Relaxed point defects in Ga4GeSb2Te (I-42m)

Each is one defect in a periodic cell, named by the atoms that it adds and removes. Nearby atoms may have rearranged, and its site needn't be the most stable one. Unless it was free, the lattice is the bulk crystal's, which may come from another functional.

One interstitial Ge atom (Ga24Ge7Sb12Te6, charge -3, atomic moments summing to 0.5 μB), loosely relaxed in r2SCAN:
49
Lattice="3.0259 -9.0776 -6.0509 3.0259 9.0776 -6.0509 9.0776 -3.0259 6.0509" pbc="T T T"
Ge 6.01 -0.162 -11.922
Sb 9.103 -0.039 -8.999
Sb 6.03 2.973 -9.024
Sb 6.305 -3.058 -8.892
Ga 4.504 -4.425 -7.515
Ga 7.831 -1.671 -7.282
Ga 4.206 2.127 -7.076
Ge 3.133 -2.998 -6.09
Te 6.097 -0.026 -6.089
Te 6.078 -6.106 -5.968
Ge 9.181 -3.197 -6.012
Ge 9.043 3.015 -5.987
Te 12.101 -0.022 -5.915
Ga 4.236 4.38 -4.737
Ga 4.471 -1.602 -4.571
Ga 7.69 1.543 -4.561
Ga 4.374 -7.761 -4.468
Ga 7.722 -4.446 -4.486
Ga 10.591 -1.933 -4.532
Ga 13.792 -4.54 -4.264
Sb 5.881 3.014 -3.272
Sb 9.166 -0.201 -3.181
Sb 6.089 -2.981 -2.968
Sb 3.031 0.047 -3.017
Sb 9.064 -6.046 -2.863
Sb 12.314 -2.895 -2.818
Ga 11.311 0.742 -1.987
Ga 7.214 4.735 -1.771
Ga 4.687 -4.694 -1.499
Ga 10.818 -4.6 -1.473
Ga 1.353 -1.384 -1.456
Ga 4.718 1.446 -1.483
Ga 7.416 -7.447 -1.37
Ga 7.517 -1.316 -1.43
Te 8.825 2.777 -1.436
Ga 10.634 -10.874 -1.236
Te 3.044 -3.018 -0.024
Ge 6.173 0.156 0.018
Te 9.092 -3.031 0.068
Ge 11.138 0.794 0.423
Ge 9.503 2.591 1.022
Ga 4.733 -1.238 1.422
Ga 10.905 -7.402 1.462
Ga 7.4 -4.699 1.571
Ga 10.592 -1.289 1.623
Ga 7.496 1.417 1.722
Sb 9.175 -6.105 2.963
Sb 6.004 -2.928 2.986
Sb 8.949 -0.126 3.335

One interstitial Ga atom (Ga25Ge6Sb12Te6, charge +1), relaxed in r2SCAN:
49
Lattice="3.0259 -9.0776 -6.0509 3.0259 9.0776 -6.0509 9.0776 -3.0259 6.0509" pbc="T T T"
Sb 6.076 -3.053 -9.074
Sb 9.061 -0.02 -9.098
Sb 6.046 2.992 -9.106
Ga 4.421 -4.41 -7.528
Ga 7.707 -1.672 -7.511
Ga 4.417 1.615 -7.537
Te 6.061 -6.067 -6.06
Ge 3.057 -3.031 -6.059
Ge 9.101 -3.04 -6.054
Te 6.068 -0.015 -6.058
Ge 3.041 3.003 -6.075
Te 5.994 5.964 -6.126
Te 12.104 -0.021 -6.028
Ge 9.003 3.064 -6.02
Ge 3.115 8.994 -6.013
Ga 4.428 -7.686 -4.587
Ga 7.695 -4.41 -4.594
Ga 4.435 -1.66 -4.573
Ga 10.456 -1.67 -4.554
Ga 7.682 1.623 -4.553
Ga 4.388 4.363 -4.566
Ga 13.787 -4.42 -4.538
Ga 9.102 -9.083 -2.999
Sb 9.101 -6.041 -3.048
Sb 6.065 -3.049 -3.032
Sb 12.12 -3.048 -3.039
Sb 3.052 -0.026 -3.031
Sb 9.089 -0.008 -3.034
Sb 6.052 3.013 -3.027
Ga 10.839 -10.839 -1.459
Ga 7.343 -7.355 -1.453
Ga 4.653 -4.694 -1.521
Ga 10.759 -4.688 -1.479
Ga 1.389 -1.422 -1.52
Ga 7.447 -1.397 -1.496
Ga 4.678 1.376 -1.477
Ga 10.77 1.354 -1.521
Ga 7.43 4.674 -1.499
Te 9.188 3.086 -0.089
Te 9.093 -3.053 -0.029
Ge 6.086 0.002 -0.014
Ga 4.594 -1.479 1.348
Ga 7.458 -4.688 1.441
Ga 10.761 -1.437 1.441
Ga 7.571 1.477 1.354
Ga 10.756 -7.44 1.456
Sb 9.093 -6.076 2.969
Sb 6.066 -3.057 2.989
Sb 9.141 -0.027 2.991

Te in place of one Ge atom (Ga24Ge5Sb12Te7, charge +1, atomic moments summing to 0.5 μB), relaxed in r2SCAN:
48
Lattice="3.0259 -9.0776 -6.0509 3.0259 9.0776 -6.0509 9.0776 -3.0259 6.0509" pbc="T T T"
Sb 6.022 3.069 -9.057
Sb 6.105 -3.054 -9.045
Ga 4.399 -4.386 -7.518
Ga 7.715 -1.62 -7.5
Ga 4.426 1.639 -7.498
Te 6.064 -6.055 -6.076
Ge 9.071 -3.033 -6.054
Te 6.058 -0.009 -6.056
Ge 9.056 3.01 -6.054
Te 6.091 5.976 -6.049
Ga 7.702 -4.406 -4.561
Ga 4.412 -1.659 -4.575
Ga 10.434 -1.632 -4.591
Ga 7.693 1.641 -4.563
Ga 4.399 4.368 -4.579
Ga 4.544 -7.563 -4.419
Ga 13.576 -4.587 -4.4
Sb 3.072 0.027 -3.062
Sb 6.109 -9.106 -3.01
Sb 9.08 -6.054 -3.031
Sb 6.053 -3.031 -3.034
Sb 12.069 -2.985 -3.003
Sb 9.086 0.006 -3.029
Sb 6.064 3.036 -3.027
Ga 10.569 -10.528 -1.574
Ga 1.589 -1.555 -1.587
Ga 7.423 -7.389 -1.467
Ga 4.711 -4.685 -1.475
Ga 10.71 -4.669 -1.475
Ga 7.437 -1.38 -1.496
Ga 4.706 1.384 -1.478
Ga 10.746 1.364 -1.478
Ga 7.424 4.701 -1.482
Te 9.026 -9.026 -0.003
Ge 12.103 -6.032 -0.015
Te 9.055 -3.039 -0.014
Ge 6.063 -0.012 -0.026
Ge 12.092 -0.025 -0.003
Te 9.056 3.003 -0.041
Te 12.098 6.01 -0.015
Ga 4.686 -1.392 1.438
Ga 10.72 -7.412 1.45
Ga 7.415 -4.674 1.458
Ga 10.694 -1.408 1.457
Ga 7.405 1.372 1.477
Sb 9.063 -6.063 2.998
Sb 6.044 -3.029 3.001
Sb 9.103 0.04 2.986

Te in place of one Ga atom (Ga23Ge6Sb12Te7, charge +1), relaxed in r2SCAN:
48
Lattice="3.0259 -9.0776 -6.0509 3.0259 9.0776 -6.0509 9.0776 -3.0259 6.0509" pbc="T T T"
Sb 6.028 -3.003 -9.133
Sb 9.087 -0.175 -8.936
Sb 5.828 3.059 -8.882
Ga 4.396 -4.364 -7.584
Ga 7.587 -1.75 -7.422
Ga 4.273 1.519 -7.393
Te 6.495 -5.659 -6.523
Ge 3.04 -3.036 -6.055
Ge 9.155 -2.981 -6.015
Te 6.037 -0.02 -6.001
Te 6.044 6.025 -6.037
Te 4.447 -7.583 -4.552
Ga 7.761 -4.36 -4.578
Ga 7.779 1.636 -4.607
Ga 13.681 -4.422 -4.547
Ga 4.38 -1.663 -4.548
Ga 10.487 -1.594 -4.543
Ga 4.412 4.371 -4.538
Sb 9.083 -6.072 -3.077
Sb 6.045 -3.06 -3.052
Sb 6.148 3.002 -3.101
Sb 12.05 -3.062 -3.012
Sb 3.034 0.007 -3.018
Sb 9.069 -0.012 -3.008
Sb 12.09 3.039 -3.006
Sb 9.069 6.062 -3.014
Ga 4.774 1.365 -1.575
Ga 10.689 -10.655 -1.492
Ga 7.456 -7.413 -1.516
Ga 4.689 -4.676 -1.471
Ga 10.679 -4.721 -1.459
Ga 1.421 -1.385 -1.469
Ga 7.412 -1.424 -1.472
Ga 10.716 1.366 -1.471
Ga 7.415 4.673 -1.482
Ge 11.969 5.962 -0.065
Te 9.07 -9.054 0.014
Ge 6.091 -6.061 -0.037
Te 9.077 -3.041 0.005
Ge 6.053 -0.005 -0.024
Te 9.07 3.023 -0.03
Ge 12.054 0.002 0.056
Ga 4.673 -1.389 1.448
Ga 7.437 1.377 1.44
Ga 10.703 -7.405 1.467
Ga 7.423 -4.655 1.477
Ga 10.685 -1.39 1.525
Sb 9.057 0.023 3.023

Sb in place of one Ge atom (Ga64Ge15Sb33Te16, charge +1), relaxed in r2SCAN:
128
Lattice="0 -12.1035 -12.1018 -12.1035 0 -12.1018 12.1035 0 -12.1018" pbc="T T T"
Ga -1.64 -10.467 -31.71
Ge 3.023 -9.079 -30.249
Ga -4.401 -10.461 -28.768
Ga 1.651 -10.454 -28.767
Ga -1.646 -7.703 -28.772
Sb -0.002 -9.08 -27.227
Sb 6.044 -9.077 -27.232
Sb -3.029 -6.057 -27.226
Ga -7.406 -10.729 -25.682
Ga -1.38 -10.723 -25.685
Ga 4.661 -10.718 -25.691
Ga -4.67 -7.438 -25.678
Ga 1.385 -7.441 -25.691
Ga -1.375 -4.695 -25.681
Te -3.023 -9.079 -24.208
Te 3.024 -9.079 -24.21
Te 9.054 -9.054 -24.196
Ge 0 -6.074 -24.202
Ge 6.05 -6.053 -24.201
Te 3.051 -3.05 -24.197
Ga -4.666 -10.721 -22.721
Ga 1.373 -10.727 -22.728
Ga 7.399 -10.727 -22.727
Ga -7.416 -7.418 -22.707
Ga -1.382 -7.439 -22.719
Ga 4.67 -7.434 -22.73
Ga -4.687 -4.687 -22.708
Ga 1.376 -4.702 -22.727
Ga -10.613 -10.613 -22.614
Ga -1.492 -1.493 -22.609
Sb -6.05 -9.081 -21.175
Sb -0.001 -9.082 -21.178
Sb 6.044 -9.073 -21.173
Sb -3.028 -6.057 -21.175
Sb 3.03 -6.058 -21.173
Sb 9.071 -6.045 -21.173
Sb 6.057 -3.032 -21.173
Sb 9.04 -12.082 -21.15
Sb 12.082 -9.044 -21.149
Sb 0.02 -3.063 -21.147
Sb 3.061 -0.021 -21.149
Ga -7.68 -10.452 -19.615
Ga -1.65 -10.456 -19.641
Ga 4.401 -10.465 -19.637
Ga -10.45 -7.678 -19.618
Ga -4.411 -7.695 -19.635
Ga 1.64 -7.702 -19.637
Ga 7.696 -7.696 -19.634
Ga -7.695 -4.411 -19.634
Ga -1.655 -4.428 -19.617
Ga 4.405 -4.408 -19.632
Ga -4.426 -1.653 -19.618
Ga 1.637 -1.638 -19.609
Te 6.051 -12.1 -18.157
Ge -3.029 -9.076 -18.158
Ge 3.025 -9.079 -18.154
Te -6.052 -6.052 -18.159
Te 0.004 -6.054 -18.157
Te 6.052 -6.053 -18.156
Ge 9.074 -3.029 -18.153
Ge 9.072 -9.076 -18.145
Ge -3.029 -3.028 -18.149
Ge 3.026 -3.03 -18.145
Te -0.001 -0.001 -18.145
Ga 1.638 -10.468 -16.696
Ga -4.422 -10.444 -16.692
Ga -7.7 -7.699 -16.68
Ga -1.659 -7.682 -16.694
Ga 4.401 -7.701 -16.674
Ga -10.444 -4.424 -16.693
Ga -4.406 -4.408 -16.678
Ga 1.645 -4.404 -16.666
Ga 7.701 -4.405 -16.669
Ga -7.681 -1.66 -16.695
Ga -1.653 -1.654 -16.669
Ga 4.4 -1.645 -16.67
Sb 3.06 -12.092 -15.157
Sb 0.012 -9.046 -15.157
Sb 12.089 -3.06 -15.158
Sb 9.042 -0.014 -15.156
Sb 6.052 -9.074 -15.127
Sb -9.076 -6.057 -15.13
Sb 3.028 -6.051 -15.125
Sb -3.027 -6.048 -15.13
Sb -6.047 -3.027 -15.131
Sb -0.001 -3.023 -15.126
Sb 6.045 -3.031 -15.126
Sb -3.023 -0.003 -15.125
Sb 3.022 -0.002 -15.124
Ga -1.499 -10.606 -13.691
Ga -10.605 -1.5 -13.692
Ga -4.687 -7.42 -13.602
Ga 1.374 -7.411 -13.58
Ga -7.418 -4.684 -13.603
Ga -1.386 -4.662 -13.589
Ga 4.666 -4.669 -13.576
Ga -4.662 -1.389 -13.589
Ga 1.377 -1.381 -13.581
Ga 7.404 -1.378 -13.58
Te 3.046 -9.059 -12.116
Ge 6.051 -6.052 -12.1
Ge -0.003 -6.033 -12.101
Te -3.024 -3.026 -12.106
Te 3.023 -3.024 -12.106
Te 9.058 -3.045 -12.114
Ge -6.029 -0.002 -12.101
Ge -0.004 -0.001 -12.1
Ge 6.029 0 -12.101
Sb 12.1 -0.004 -12.103
Ga -1.376 -7.402 -10.622
Ga -4.672 -4.672 -10.63
Ga 1.381 -4.667 -10.62
Ga -7.399 -1.377 -10.624
Ga -1.377 -1.379 -10.621
Ga 4.666 -1.384 -10.618
Sb 3.025 -6.047 -9.075
Sb 0 -3.025 -9.077
Sb 6.046 -3.027 -9.073
Sb -3.024 0 -9.077
Sb 3.022 0.001 -9.08
Ga -1.642 -4.403 -7.535
Ga -4.402 -1.641 -7.536
Ga 1.649 -1.648 -7.541
Te -0.003 -6.052 -6.056
Ge 3.025 -3.028 -6.057
Te -6.05 -0.004 -6.056
Te 0 -0.001 -6.069
Ga -1.64 -1.638 -4.597

Te in place of one Sb atom (Ga64Ge16Sb31Te17, charge +1), relaxed in r2SCAN:
128
Lattice="0 -12.1035 -12.1018 -12.1035 0 -12.1018 12.1035 0 -12.1018" pbc="T T T"
Ga -1.715 -10.515 -31.663
Ge 3.038 -9.11 -30.231
Ga -4.406 -10.468 -28.768
Ga -1.644 -7.693 -28.751
Ga 1.643 -10.461 -28.75
Sb -0.002 -9.077 -27.218
Sb 6.047 -9.079 -27.231
Sb 3.024 -6.052 -27.221
Ga -7.424 -10.737 -25.699
Ga -1.386 -10.721 -25.677
Ga 4.667 -10.716 -25.681
Ga -4.671 -7.438 -25.682
Ga 1.382 -7.432 -25.678
Ga -1.378 -4.668 -25.679
Ge -0.002 -12.102 -24.2
Te -3.028 -9.076 -24.205
Te 3.023 -9.076 -24.205
Ge -0.004 -6.054 -24.199
Ge 6.043 -6.051 -24.203
Ga -10.669 -10.789 -22.786
Ga -4.67 -10.728 -22.728
Ga 1.374 -10.723 -22.723
Ga 7.411 -10.72 -22.719
Ga -7.412 -7.433 -22.716
Ga -1.378 -7.432 -22.72
Ga 4.665 -7.427 -22.725
Ga -4.675 -4.676 -22.719
Ga 1.379 -4.681 -22.727
Ga -1.375 -1.397 -22.72
Sb -3.026 -12.1 -21.177
Sb 3.022 -12.1 -21.178
Sb -6.04 -9.078 -21.174
Sb -0.002 -9.078 -21.178
Sb 6.039 -9.076 -21.176
Sb -3.026 -6.051 -21.178
Sb 3.021 -6.053 -21.176
Sb 9.064 -6.043 -21.16
Sb -0.002 -3.039 -21.177
Sb 6.051 -3.026 -21.175
Sb 3.037 -0.008 -21.159
Ga -7.676 -10.456 -19.634
Ga -1.645 -10.456 -19.637
Ga 4.398 -10.461 -19.632
Ga -4.4 -7.691 -19.632
Ga 1.64 -7.697 -19.636
Ga 7.672 -7.696 -19.634
Ga -10.396 -7.641 -19.564
Ga -7.692 -4.405 -19.621
Ga -1.649 -4.414 -19.631
Ga 4.399 -4.407 -19.64
Ga 1.641 -1.664 -19.638
Ga -4.417 -1.647 -19.621
Te -0.002 -12.102 -18.16
Te 6.048 -12.1 -18.155
Ge -3.026 -9.078 -18.153
Ge 3.02 -9.076 -18.153
Te -6.05 -6.053 -18.156
Te -0.002 -6.053 -18.159
Te 6.046 -6.047 -18.156
Te 12.093 -6.045 -18.153
Ge -3.029 -3.031 -18.151
Te 0.007 -0.007 -18.151
Ge 9.06 -9.042 -18.128
Ge 3.024 -3.031 -18.146
Ge 9.072 -3.021 -18.147
Ga -4.402 -10.452 -16.674
Ga 1.648 -10.461 -16.681
Ga -7.699 -7.686 -16.669
Ga -1.651 -7.695 -16.681
Ga 4.4 -7.704 -16.676
Ga -10.443 -4.395 -16.659
Ga -4.408 -4.403 -16.671
Ga 1.641 -4.41 -16.673
Ga 7.699 -4.404 -16.67
Ga -7.7 -1.65 -16.673
Ga -1.664 -1.66 -16.66
Ga 4.401 -1.648 -16.673
Sb -0.002 -9.078 -15.14
Sb 6.051 -9.077 -15.13
Sb -3.029 -6.051 -15.132
Sb 3.027 -6.054 -15.129
Sb 9.075 -6.044 -15.116
Sb -6.054 -3.024 -15.128
Sb 0 -3.03 -15.123
Sb 6.05 -3.024 -15.124
Sb 12.1 -3.022 -15.124
Sb -3.026 -0.001 -15.12
Sb 3.027 -0.007 -15.117
Ga -1.383 -10.712 -13.601
Ga -4.686 -7.418 -13.597
Ga 1.379 -7.442 -13.603
Ga -7.432 -4.666 -13.587
Ga -1.395 -4.667 -13.588
Ga 4.668 -4.671 -13.582
Ga -10.713 -1.384 -13.587
Ga -4.675 -1.384 -13.587
Ga 1.374 -1.382 -13.579
Ga 7.431 -1.378 -13.581
Te -3.033 -9.078 -12.112
Te 3.03 -9.073 -12.111
Ge 6.052 -6.05 -12.102
Ge 0.027 -6.039 -12.121
Te -9.081 -3.029 -12.107
Te -3.027 -3.023 -12.108
Te 3.026 -3.024 -12.103
Te 9.075 -3.025 -12.103
Ge -6.05 -0.001 -12.102
Ge 6.045 -0.001 -12.1
Ge 12.072 -0.011 -12.119
Ga -1.438 -7.364 -10.685
Ga -4.68 -4.666 -10.637
Ga 1.373 -4.654 -10.621
Ga -7.426 -1.388 -10.636
Ga -1.383 -1.372 -10.624
Ga 4.672 -1.376 -10.614
Te -0.003 -9.078 -9.083
Sb 3.029 -6.043 -9.089
Sb -0.001 -3.014 -9.077
Sb 6.049 -3.026 -9.073
Sb 9.07 -0.009 -9.089
Ga -1.645 -4.386 -7.536
Ga -4.405 -1.641 -7.538
Ga 1.646 -1.637 -7.531
Ge 3.022 -3.023 -6.05
Te -6.049 -0.001 -6.054
Ga -1.645 -1.643 -4.574
Sb -3.029 0 -3.026
Sb 3.025 -0.001 -3.03

Sb in place of one Te atom (Ga64Ge16Sb33Te15, charge -1), relaxed in r2SCAN:
128
Lattice="0 -12.1035 -12.1018 -12.1035 0 -12.1018 12.1035 0 -12.1018" pbc="T T T"
Sb -0.011 -9.084 -33.269
Ga -1.581 -10.521 -31.683
Ge -3.005 -9.093 -30.279
Ge 3.014 -9.092 -30.224
Ga -4.376 -10.452 -28.773
Ga 1.586 -10.52 -28.834
Ga -1.648 -7.718 -28.775
Sb 3.017 -12.086 -27.235
Sb 0.019 -9.085 -27.237
Sb 6.049 -9.079 -27.226
Sb -3.023 -6.057 -27.233
Sb 3.025 -6.052 -27.227
Ga -7.427 -10.717 -25.687
Ga -1.378 -10.722 -25.702
Ga 4.667 -10.736 -25.689
Ga -4.671 -7.432 -25.687
Ga 1.367 -7.435 -25.69
Ga -1.383 -4.673 -25.686
Te -3.023 -9.078 -24.212
Te 3.027 -9.076 -24.209
Ge 0 -6.051 -24.202
Ge 6.051 -6.052 -24.202
Ge 0.001 0.001 -24.188
Ga -10.722 -10.721 -22.709
Ga -4.675 -10.721 -22.727
Ga 1.375 -10.726 -22.728
Ga 7.434 -10.739 -22.719
Ga -7.427 -7.429 -22.724
Ga -1.381 -7.428 -22.726
Ga 4.674 -7.431 -22.718
Ga -4.674 -4.672 -22.726
Ga 1.364 -4.668 -22.72
Ga -1.379 -1.381 -22.707
Sb 3.027 -12.101 -21.18
Sb 9.085 -12.089 -21.169
Sb -6.054 -9.08 -21.177
Sb 0.001 -9.076 -21.178
Sb 6.058 -9.079 -21.176
Sb -9.079 -6.056 -21.175
Sb -3.025 -6.047 -21.177
Sb 3.024 -6.045 -21.178
Sb -6.046 -3.023 -21.175
Sb 0.013 -3.02 -21.168
Sb 3.019 -0.012 -21.167
Ga -7.717 -10.451 -19.636
Ga -1.648 -10.456 -19.637
Ga 4.411 -10.46 -19.633
Ga -10.448 -7.718 -19.634
Ga -4.407 -7.695 -19.64
Ga 1.645 -7.692 -19.633
Ga 7.705 -7.702 -19.623
Ga -7.696 -4.407 -19.639
Ga -1.654 -4.387 -19.636
Ga 4.399 -4.398 -19.623
Ga -4.384 -1.65 -19.636
Ga 1.582 -1.582 -19.582
Te -6.057 -12.102 -18.157
Ge -3.029 -9.076 -18.151
Ge 3.026 -9.077 -18.152
Te -12.098 -6.056 -18.158
Te -6.051 -6.052 -18.161
Te 6.053 -6.051 -18.161
Te -0.001 -6.045 -18.159
Ge -9.076 -3.026 -18.152
Ge 3.007 -3.008 -18.176
Ge 9.075 -3.027 -18.152
Te -6.042 0 -18.158
Ge -3.013 -3.012 -18.124
Sb -0.001 -0.001 -18.149
Ga -4.407 -10.458 -16.674
Ga 1.65 -10.455 -16.669
Ga -7.702 -7.702 -16.679
Ga -1.647 -7.695 -16.676
Ga 4.406 -7.697 -16.673
Ga -10.456 -4.406 -16.673
Ga -4.4 -4.401 -16.68
Ga 1.651 -4.382 -16.671
Ga 7.698 -4.407 -16.67
Ga -7.695 -1.645 -16.677
Ga -1.585 -1.586 -16.731
Ga 4.381 -1.65 -16.672
Sb -0.001 -9.076 -15.126
Sb 6.059 -9.079 -15.135
Sb -3.024 -6.049 -15.125
Sb 3.024 -6.046 -15.132
Sb -6.048 -3.022 -15.126
Sb -0.017 -3.017 -15.133
Sb 6.047 -3.023 -15.133
Sb -9.075 -0.001 -15.126
Sb -3.014 -0.017 -15.134
Ga -1.376 -10.725 -13.579
Ga -4.669 -7.435 -13.583
Ga 1.385 -7.428 -13.584
Ga -7.433 -4.666 -13.585
Ga -1.366 -4.667 -13.587
Ga 4.673 -4.671 -13.586
Ga -10.727 -1.376 -13.579
Ga -4.667 -1.365 -13.589
Ga 1.38 -1.381 -13.598
Ga 7.428 -1.384 -13.585
Te -3.022 -9.079 -12.103
Te 3.029 -9.075 -12.108
Ge 0 -6.052 -12.099
Ge 6.052 -6.051 -12.102
Te -9.077 -3.022 -12.103
Te -3.025 -3.024 -12.108
Te 3.028 -3.026 -12.11
Te 9.079 -3.025 -12.11
Ge -6.052 0 -12.101
Ge -0.001 -0.001 -12.108
Ge 6.051 0 -12.1
Ga -1.362 -7.435 -10.615
Ga -4.673 -4.671 -10.621
Ga 1.383 -4.675 -10.624
Ga -7.433 -1.362 -10.615
Ga -1.375 -1.377 -10.623
Ga 4.676 -1.383 -10.622
Sb -3.024 -6.055 -9.076
Sb -6.055 -3.024 -9.076
Sb 0.001 -3.028 -9.075
Sb -3.027 0.001 -9.078
Ga -1.644 -4.411 -7.53
Ga -4.41 -1.642 -7.531
Ga 1.648 -1.645 -7.536
Te 0.001 0.001 -6.057
Ga -1.65 -1.648 -4.571
Sb 0 -3.025 -3.023
Sb -3.026 0.001 -3.023

Ge in place of one Sb atom (Ga64Ge17Sb31Te16, charge -1), relaxed in r2SCAN:
128
Lattice="0 -12.1035 -12.1018 -12.1035 0 -12.1018 12.1035 0 -12.1018" pbc="T T T"
Sb -3.006 -12.074 -33.266
Ge 0.002 -9.077 -33.268
Ga -1.537 -10.35 -31.854
Te -0.01 -12.088 -30.275
Ge -2.985 -9.097 -30.295
Ga 1.652 -10.459 -28.801
Ga -4.375 -10.444 -28.798
Ga -1.645 -7.694 -28.802
Sb -9.076 -12.1 -27.218
Sb 3.023 -12.1 -27.236
Sb -6.04 -9.08 -27.238
Sb 0.003 -9.077 -27.242
Sb -3.019 -6.055 -27.236
Ga -7.438 -10.703 -25.674
Ga -1.373 -10.72 -25.693
Ga 4.674 -10.728 -25.692
Ga -4.671 -7.426 -25.692
Ga 1.377 -7.434 -25.692
Ga -1.382 -4.668 -25.69
Ge -12.09 -12.067 -24.155
Ge -6.057 -12.1 -24.201
Te -9.092 -9.082 -24.186
Te -3.023 -9.076 -24.211
Te 3.03 -9.076 -24.21
Ge 0 -6.051 -24.204
Ga -4.679 -10.721 -22.722
Ga 1.38 -10.726 -22.726
Ga 7.447 -10.73 -22.733
Ga -7.445 -7.425 -22.732
Ga -1.376 -7.429 -22.722
Ga 4.682 -7.433 -22.716
Ga -4.674 -4.67 -22.729
Ga 1.375 -4.669 -22.723
Ga -1.385 -1.363 -22.72
Ga -10.846 -10.613 -22.606
Sb -9.112 -12.079 -21.195
Sb -3.026 -12.102 -21.178
Sb 3.03 -12.102 -21.177
Sb -6.062 -9.075 -21.178
Sb 0.002 -9.079 -21.175
Sb 6.066 -9.08 -21.175
Sb -9.094 -6.081 -21.161
Sb -3.027 -6.051 -21.178
Sb 3.028 -6.049 -21.177
Sb -6.05 -3.026 -21.174
Sb 0.002 -3.017 -21.174
Ga -10.563 -7.806 -19.751
Ga -7.718 -10.465 -19.636
Ga -1.646 -10.459 -19.632
Ga 4.412 -10.453 -19.635
Ga -4.41 -7.7 -19.637
Ga 1.649 -7.694 -19.633
Ga 7.723 -7.688 -19.635
Ga -7.71 -4.418 -19.643
Ga -1.642 -4.403 -19.637
Ga 4.41 -4.404 -19.63
Ga -4.389 -1.632 -19.644
Ga 1.649 -1.624 -19.627
Te -6.051 -12.101 -18.159
Te 0.003 -12.101 -18.153
Ge -9.112 -9.056 -18.192
Te -12.088 -6.066 -18.173
Te 0.003 -6.051 -18.153
Te 6.057 -6.051 -18.16
Te -6.05 -6.05 -18.156
Ge -9.08 -3.029 -18.151
Ge 3.024 -3.022 -18.154
Ge -3.028 -9.078 -18.147
Ge 3.027 -9.077 -18.148
Ge -3.023 -3.024 -18.149
Ga -4.404 -10.46 -16.667
Ga 1.649 -10.45 -16.66
Ga -7.721 -7.71 -16.696
Ga -1.645 -7.706 -16.664
Ga 4.408 -7.695 -16.672
Ga -10.467 -4.411 -16.68
Ga -4.396 -4.407 -16.667
Ga 1.657 -4.4 -16.665
Ga 7.702 -4.403 -16.673
Ga -7.703 -1.645 -16.673
Ga -1.633 -1.642 -16.681
Ga 4.405 -1.648 -16.674
Sb -3.022 -12.102 -15.121
Sb -6.059 -9.074 -15.133
Sb 0.001 -9.076 -15.107
Sb -9.077 -6.052 -15.131
Sb -3.022 -6.056 -15.114
Sb 3.027 -6.053 -15.122
Sb -12.098 -3.014 -15.118
Sb -6.051 -3.024 -15.127
Sb -0.003 -3.035 -15.116
Sb 6.054 -3.025 -15.129
Sb -3.022 0.001 -15.131
Ga -1.386 -10.725 -13.557
Ga -4.662 -7.449 -13.569
Ga 1.389 -7.426 -13.557
Ga -7.43 -4.674 -13.584
Ga -1.365 -4.696 -13.555
Ga 4.676 -4.669 -13.586
Ga -10.735 -1.354 -13.555
Ga -4.67 -1.376 -13.582
Ga 1.385 -1.383 -13.587
Ga 7.432 -1.382 -13.585
Te -3.009 -9.071 -12.084
Ge -6.048 -6.054 -12.098
Ge -0.012 -6.087 -12.052
Ge 6.051 -6.053 -12.1
Te -9.075 -3.023 -12.106
Te -3.025 -3.027 -12.104
Te 3.03 -3.025 -12.109
Te 9.079 -3.026 -12.109
Ge 0.001 -0.002 -12.102
Ge 6.054 0.001 -12.1
Ga -4.66 -4.69 -10.608
Ga 1.391 -4.69 -10.619
Ga -7.441 -1.362 -10.607
Ga -1.372 -1.382 -10.616
Ga 4.678 -1.381 -10.625
Ga -1.255 -7.542 -10.503
Sb -2.988 -6.075 -9.093
Sb -6.05 -3.026 -9.077
Sb 0.002 -3.036 -9.073
Ga -1.646 -4.427 -7.525
Ga -4.407 -1.645 -7.529
Ga 1.644 -1.647 -7.536
Ge -3.023 -3.029 -6.054
Te 6.057 0 -6.056
Ga -1.653 -1.65 -4.567
